Relaxed structures: Fm-3m Na2Te(111) on R-3c Cr2O3(0001)

1 cell of Na2Te(111) on 1 of Cr2O3(0001), with [01-1] along [1-210]; the film is strained by −3.2% and −3.2% in the plane and +2.2% along its normal. The learned potential PET-MAD placed the film on the substrate, for up to three pairs of terminations. DFT then relaxed up to 6 Å on each side of the interface, with the rest of the substrate held and the rest of the film rigid, and the same atoms of each slab alone.

The interface (16 Cr, 10 Na, 24 O and 5 Te atoms), relaxed in r2SCAN+rVV10:
55
Lattice="4.943 0 0 -2.4715 4.2808 0 0 0 50.4" pbc="T T F"
Cr -0.002 2.854 6.643
O 1.537 0.067 6.803
O 4.116 1.299 6.802
O 1.758 2.915 6.801
Cr 2.471 1.427 7.711
Cr 4.942 0 8.059
O 3.24 0.105 9.058
O 0.944 1.421 9.06
O 3.231 2.754 9.059
Cr -0.001 2.854 9.911
Cr 2.471 1.427 10.489
O -0.76 1.537 11.329
O 1.521 2.854 11.329
O -0.76 4.171 11.329
Cr 0 0 12.277
Cr 0 2.854 12.651
O 3.423 0 13.6
O 0.76 1.317 13.6
O -1.711 2.964 13.6
Cr 2.471 1.427 14.548
Cr 0 0 14.922
O 1.711 0.11 15.871
O 3.992 1.427 15.871
O 1.711 2.744 15.871
Cr 0 2.854 16.819
Cr 2.471 1.427 17.193
O 0.76 1.537 18.142
O -1.521 2.854 18.142
O 0.76 4.171 18.142
Cr 0 0 19.08
Cr 0 2.854 19.452
O 1.537 0.008 20.394
O 4.168 1.327 20.394
O 1.71 2.946 20.393
Cr 2.472 1.427 21.405
Cr 0 0 21.658
O 3.28 0.112 22.655
O 0.929 1.383 22.655
O 3.206 2.784 22.655
Cr 0 2.853 23.19
Na 2.472 1.426 24.496
Te 0 2.853 25.96
Na -2.471 4.28 26.951
Na -0.001 2.857 29.041
Te -0.002 0.003 30.111
Na 2.47 1.43 31.216
Na 4.941 0.003 33.269
Te 2.47 1.43 34.374
Na -0.002 2.857 35.48
Na 2.469 1.43 37.532
Te -0.002 2.857 38.638
Na 2.47 4.279 39.747
Na -0.003 2.867 41.775
Te -0.002 0.011 42.93
Na 2.469 1.436 43.909

The strained slab of Fm-3m Na2Te(111) alone (10 Na and 5 Te atoms), relaxed in r2SCAN+rVV10:
15
Lattice="4.943 0 0 -2.4715 4.2808 0 0 0 33.6" pbc="T T F"
Na 2.472 1.437 7.271
Te 0 2.863 8.246
Na 0.001 0.005 9.396
Na -0.004 2.861 11.417
Te -0.002 0.005 12.531
Na 2.469 1.432 13.636
Na -0.003 0.005 15.689
Te 2.469 1.432 16.794
Na -0.002 2.859 17.899
Na 2.469 1.432 19.952
Te -0.002 2.859 21.058
Na 4.941 0.001 22.167
Na -0.004 2.87 24.195
Te -0.002 0.013 25.35
Na 2.469 1.438 26.329
